Relaxed structures from a DFT study of C2H4 adsorbed on a free monolayer of MoS2

They can include metastable forms and reference structures, such as a clean host or a free molecule. Learned potentials proposed many of the starting structures, and made any amorphous part.

A slab (C2H4Mo16S32), relaxed in r2SCAN+rVV10 with the first atom held:
54
Lattice="12.6927 0 0 -6.3464 10.9922 0 0 0 24" pbc="T T F"
S 1.587 0.916 5
S 4.762 0.915 4.999
S 7.935 0.915 4.999
S 11.11 0.916 5
S 0.002 3.661 5
S 3.176 3.663 4.999
S 6.349 3.663 5
S 9.521 3.664 5
S -1.585 6.411 5
S 1.589 6.412 4.999
S 4.762 6.411 5
S 7.935 6.411 5.001
S -3.171 9.159 5
S 0.002 9.159 5
S 3.175 9.159 4.999
S 6.349 9.159 5
Mo 0.002 1.831 6.559
Mo 3.175 1.831 6.554
Mo 6.348 1.831 6.555
Mo 9.521 1.831 6.554
Mo -1.584 4.579 6.555
Mo 1.589 4.579 6.554
Mo 4.762 4.579 6.555
Mo 7.935 4.579 6.556
Mo -3.171 7.327 6.556
Mo 0.002 7.327 6.555
Mo 3.175 7.327 6.555
Mo 6.348 7.327 6.556
Mo -4.758 10.076 6.554
Mo -1.585 10.075 6.555
Mo 1.589 10.075 6.555
Mo 4.762 10.075 6.554
S 1.591 0.915 8.111
S 4.761 0.915 8.11
S 7.935 0.915 8.11
S 11.105 0.913 8.109
S 0.003 3.666 8.11
S 3.175 3.663 8.11
S 6.348 3.663 8.111
S 9.522 3.663 8.111
S -1.584 6.411 8.111
S 1.588 6.411 8.11
S 4.762 6.411 8.111
S 7.935 6.411 8.111
S -3.171 9.16 8.111
S 0.002 9.159 8.11
S 3.175 9.159 8.11
S 6.348 9.16 8.111
H 12.457 0.258 10.964
H 11.186 2.369 10.96
C 0.205 1.188 11.305
C -0.478 2.324 11.302
H 1.233 1.142 11.645
H -0.038 3.255 11.64

A slab (C2H4Mo16S32), relaxed in r2SCAN+rVV10 with the first atom held:
54
Lattice="12.6927 0 0 -6.3464 10.9922 0 0 0 24" pbc="T T F"
S 1.587 0.916 5
S 4.761 0.919 4.996
S 7.935 0.917 4.998
S 11.108 0.918 4.998
S 0.002 3.665 5.001
S 3.174 3.665 5
S 6.347 3.666 4.997
S 9.523 3.665 4.998
S -1.586 6.413 5.001
S 1.588 6.412 5
S 4.762 6.413 5.001
S 7.934 6.414 4.999
S -3.173 9.16 4.998
S 0.003 9.16 4.996
S 3.175 9.16 4.998
S 6.349 9.16 4.999
Mo -1.584 10.078 6.549
Mo 0.001 1.833 6.555
Mo 3.175 1.833 6.554
Mo 6.348 1.833 6.552
Mo 9.521 1.833 6.553
Mo -1.585 4.581 6.556
Mo 1.588 4.581 6.556
Mo 4.761 4.581 6.555
Mo 7.934 4.581 6.551
Mo -3.172 7.329 6.556
Mo 0.002 7.329 6.555
Mo 3.175 7.329 6.555
Mo 6.348 7.329 6.556
Mo -4.759 10.076 6.555
Mo 1.588 10.077 6.553
Mo 4.761 10.077 6.551
S 1.589 0.916 8.111
S 4.762 0.916 8.107
S 7.934 0.917 8.108
S 11.107 0.916 8.109
S 0.001 3.665 8.111
S 3.175 3.664 8.11
S 6.349 3.665 8.108
S 9.52 3.665 8.109
S -1.585 6.414 8.112
S 1.588 6.414 8.11
S 4.762 6.413 8.112
S 7.934 6.409 8.109
S -3.167 9.164 8.106
S 0.001 9.163 8.108
S 3.175 9.162 8.109
S 6.345 9.163 8.109
H -3.23 7.684 10.866
H -4.442 9.829 10.87
C -4.207 7.784 11.325
C -4.86 8.938 11.326
H 8.069 6.894 11.779
H 6.855 9.039 11.783

A slab (C2H4Mo16S32), relaxed in r2SCAN+rVV10 with the first atom held:
54
Lattice="12.6927 0 0 -6.3464 10.9922 0 0 0 24" pbc="T T F"
S 1.587 0.916 5
S 4.762 0.916 5
S 7.935 0.916 5.001
S 11.108 0.916 5.001
S 0.001 3.665 5.001
S 3.175 3.665 4.999
S 6.349 3.664 5
S 9.522 3.664 5.001
S -1.585 6.412 5.001
S 1.588 6.413 5
S 4.761 6.412 4.999
S 7.936 6.412 4.999
S -3.173 9.162 5.001
S 0.002 9.161 5.001
S 3.175 9.161 5
S 6.349 9.162 5
Mo 0.002 1.833 6.556
Mo 3.175 1.833 6.553
Mo 6.348 1.832 6.556
Mo 9.522 1.832 6.557
Mo -1.585 4.58 6.557
Mo 1.588 4.581 6.556
Mo 4.762 4.58 6.555
Mo 7.935 4.58 6.556
Mo -3.172 7.329 6.555
Mo 0.002 7.329 6.556
Mo 3.175 7.329 6.555
Mo 6.348 7.328 6.553
Mo -4.759 10.077 6.559
Mo -1.585 10.077 6.555
Mo 1.588 10.077 6.556
Mo 4.762 10.076 6.555
S 1.59 0.919 8.11
S 4.76 0.916 8.111
S 7.934 0.916 8.112
S 11.109 0.915 8.113
S 0.002 3.664 8.112
S 3.175 3.664 8.11
S 6.348 3.665 8.111
S 9.521 3.664 8.112
S -1.586 6.413 8.111
S 1.588 6.413 8.111
S 4.762 6.413 8.11
S 7.934 6.413 8.111
S -3.171 9.16 8.111
S 0.001 9.161 8.111
S 3.175 9.16 8.111
S 6.346 9.157 8.109
H -4.48 8.718 11.217
C -4.454 9.798 11.306
H 6.148 10.061 11.307
H 0.809 0.609 11.44
H -3.472 10.257 11.351
C -5.564 10.521 11.354

A slab (C2H4Mo16S32), relaxed in r2SCAN+rVV10 with the first atom held:
54
Lattice="12.6927 0 0 -6.3464 10.9922 0 0 0 24" pbc="T T F"
S 1.587 0.916 5
S 4.757 0.915 4.999
S 7.933 0.914 4.998
S 11.105 0.914 4.999
S -0.001 3.663 4.999
S 3.172 3.66 5.001
S 6.345 3.663 4.999
S 9.519 3.663 5
S -1.588 6.41 5
S 1.586 6.41 5
S 4.759 6.41 5
S 7.932 6.41 5
S -3.175 9.158 4.999
S 0 9.158 4.998
S 3.173 9.158 5
S 6.345 9.158 5
Mo -0.001 1.83 6.554
Mo 3.172 1.83 6.559
Mo 6.346 1.83 6.552
Mo 9.519 1.83 6.554
Mo -1.588 4.578 6.555
Mo 1.586 4.578 6.555
Mo 4.758 4.578 6.555
Mo 7.932 4.578 6.555
Mo -3.174 7.326 6.555
Mo -0.001 7.326 6.555
Mo 3.172 7.326 6.555
Mo 6.346 7.326 6.555
Mo -4.761 10.075 6.554
Mo -1.587 10.074 6.553
Mo 1.586 10.074 6.554
Mo 4.759 10.074 6.555
S 1.583 0.914 8.11
S 4.763 0.912 8.107
S 7.932 0.914 8.109
S 11.106 0.914 8.11
S -0.001 3.662 8.111
S 3.172 3.663 8.112
S 6.345 3.661 8.11
S 9.519 3.662 8.11
S -1.587 6.41 8.11
S 1.586 6.41 8.11
S 4.759 6.41 8.111
S 7.932 6.41 8.111
S -3.174 9.159 8.11
S -0.001 9.159 8.109
S 3.172 9.159 8.11
S 6.346 9.159 8.11
H 3.528 0.139 10.926
H 4.654 2.33 10.956
C 3.03 1.029 11.294
C 3.636 2.209 11.31
H 2.013 0.906 11.647
H 3.14 3.099 11.677
